Relaxed structures from a DFT study of gaseous c-C4F8O; name: octafluorotetrahydrofuran

They can include metastable forms and fragments. An ion may have rearranged or come apart. Learned potentials proposed many of the starting structures.

The neutral form of the molecule with SMILES FC1(F)OC(F)(F)C(F)(F)C1(F)F (4 C, 8 F and 1 O atoms, singlet), relaxed in ωB97X-D3(BJ):
13
pbc="F F F"
F 1.76 0.539 1.336
C 1.072 0.809 0.216
F 1.766 1.695 -0.499
O -0.165 1.351 0.543
C -1.23 0.489 0.312
F -1.95 0.929 -0.731
F -2.02 0.467 1.386
C -0.605 -0.904 -0.003
F -0.434 -1.587 1.145
F -1.343 -1.627 -0.851
C 0.777 -0.503 -0.573
F 0.655 -0.219 -1.883
F 1.716 -1.438 -0.4

The cation of the molecule with SMILES FC1(F)OC(F)(F)C(F)(F)C1(F)F (4 C, 8 F and 1 O atoms, charge +1, doublet), relaxed in ωB97X-D3(BJ):
13
pbc="F F F"
F 2.027 0.751 1.086
C 1.07 0.828 0.2
F 1.281 1.791 -0.666
O -0.138 1.121 0.955
C -1.26 0.724 0.418
F -1.599 1.139 -0.762
F -2.238 0.552 1.225
C -0.566 -1.138 -0.041
F -0.56 -1.745 1.095
F -1.351 -1.645 -0.919
C 0.82 -0.563 -0.531
F 0.743 -0.383 -1.842
F 1.77 -1.432 -0.216

The anion of the molecule with SMILES FC1(F)OC(F)(F)C(F)(F)C1(F)F (4 C, 8 F and 1 O atoms, charge -1, doublet), relaxed in ωB97X-D3(BJ):
13
pbc="F F F"
F 1.829 0.614 1.258
C 1.031 0.816 0.193
F 1.66 1.745 -0.572
O -0.18 1.329 0.603
C -1.237 0.467 0.278
F -1.983 1.074 -0.721
F -2.082 0.424 1.327
C -0.614 -0.807 -0.151
F -0.368 -1.791 1.549
F -1.365 -1.686 -0.842
C 0.748 -0.503 -0.591
F 0.851 -0.245 -1.963
F 1.709 -1.437 -0.368

The neutral form of the molecule with SMILES F[C]1OC(F)(F)C(F)(F)C1(F)F (4 C, 7 F and 1 O atoms, doublet), relaxed in ωB97X-D3(BJ):
12
pbc="F F F"
F -1.369 2.239 -0.395
C -0.674 1.142 -0.612
O 0.672 1.323 -0.444
C 1.274 0.184 0.087
F 2.374 -0.094 -0.604
F 1.619 0.418 1.359
C 0.206 -0.949 0.009
F 0.319 -1.832 1.002
F 0.318 -1.583 -1.17
C -1.118 -0.144 0.041
F -1.499 0.053 1.327
F -2.121 -0.757 -0.601

The cation of the molecule with SMILES F[C]1OC(F)(F)C(F)(F)C1(F)F (4 C, 7 F and 1 O atoms, charge +1, singlet), relaxed in ωB97X-D3(BJ):
12
pbc="F F F"
F -1.39 2.139 -0.764
C -0.626 1.222 -0.381
O 0.604 1.387 -0.378
C 1.332 0.098 0.14
F 2.341 -0.044 -0.646
F 1.665 0.376 1.36
C 0.203 -0.986 0.013
F 0.313 -1.895 0.961
F 0.276 -1.522 -1.202
C -1.122 -0.157 0.122
F -1.489 -0.001 1.393
F -2.107 -0.617 -0.619

The anion of the molecule with SMILES F[C]1OC(F)(F)C(F)(F)C1(F)F (4 C, 7 F and 1 O atoms, charge -1, singlet), relaxed in ωB97X-D3(BJ):
12
pbc="F F F"
F -1.321 -1.606 -0.746
C -1.126 -1.081 0.582
O 0.33 -1.316 0.818
C 1.137 -0.503 0.123
F 2.157 -0.058 0.918
F 1.765 -1.135 -0.915
C 0.28 0.697 -0.394
F 0.848 1.893 -0.089
F 0.138 0.663 -1.736
C -1.064 0.426 0.32
F -2.113 0.913 -0.389
F -1.032 1.106 1.508
